Relaxed crystal structures

CaZnSe2 (Pmn21), relaxed in r2SCAN+rVV10:
{"group": "Pmn2_1", "cell": {"a": 4.153, "b": 10.557, "c": 4.333}, "sites": [["Ca", "2a", 0, 0.1356, 0], ["Zn", "2a", 0, 0.6175, -0.1409], ["Se", "2a", 0, 0.3997, 0.0645], ["Se", "2a", 0, 0.856, 0.0084]]}

MgZnS2 (Pmn21), relaxed in r2SCAN+rVV10:
{"group": "Pmn2_1", "cell": {"a": 3.886, "b": 7.81, "c": 5.504}, "sites": [["Mg", "2a", 0, 0.1316, 0], ["Zn", "2a", 0, 0.6193, 0.0035], ["S", "2a", 0, 0.3834, 0.2636], ["S", "2a", 0, 0.8682, 0.2377]]}

MgZnTe2 (Pmn21), relaxed in r2SCAN+rVV10:
{"group": "Pmn2_1", "cell": {"a": 4.408, "b": 8.893, "c": 6.259}, "sites": [["Mg", "2a", 0, 0.1315, 0], ["Zn", "2a", 0, 0.6169, 0.0023], ["Te", "2a", 0, 0.3843, 0.2641], ["Te", "2a", 0, 0.8656, 0.2339]]}

MgCdSe2 (Pmn21), relaxed in r2SCAN+rVV10:
{"group": "Pmn2_1", "cell": {"a": 4.258, "b": 8.5, "c": 6.005}, "sites": [["Mg", "2a", 0, 0.1222, 0], ["Cd", "2a", 0, 0.6292, 0.0041], ["Se", "2a", 0, 0.3691, 0.2438], ["Se", "2a", 0, 0.8825, 0.2607]]}

MgCdTe2 (Pmn21), relaxed in r2SCAN+rVV10:
{"group": "Pmn2_1", "cell": {"a": 4.585, "b": 9.156, "c": 6.475}, "sites": [["Mg", "2a", 0, 0.1233, 0], ["Cd", "2a", 0, 0.626, 0.0027], ["Te", "2a", 0, 0.3717, 0.248], ["Te", "2a", 0, 0.8782, 0.2557]]}
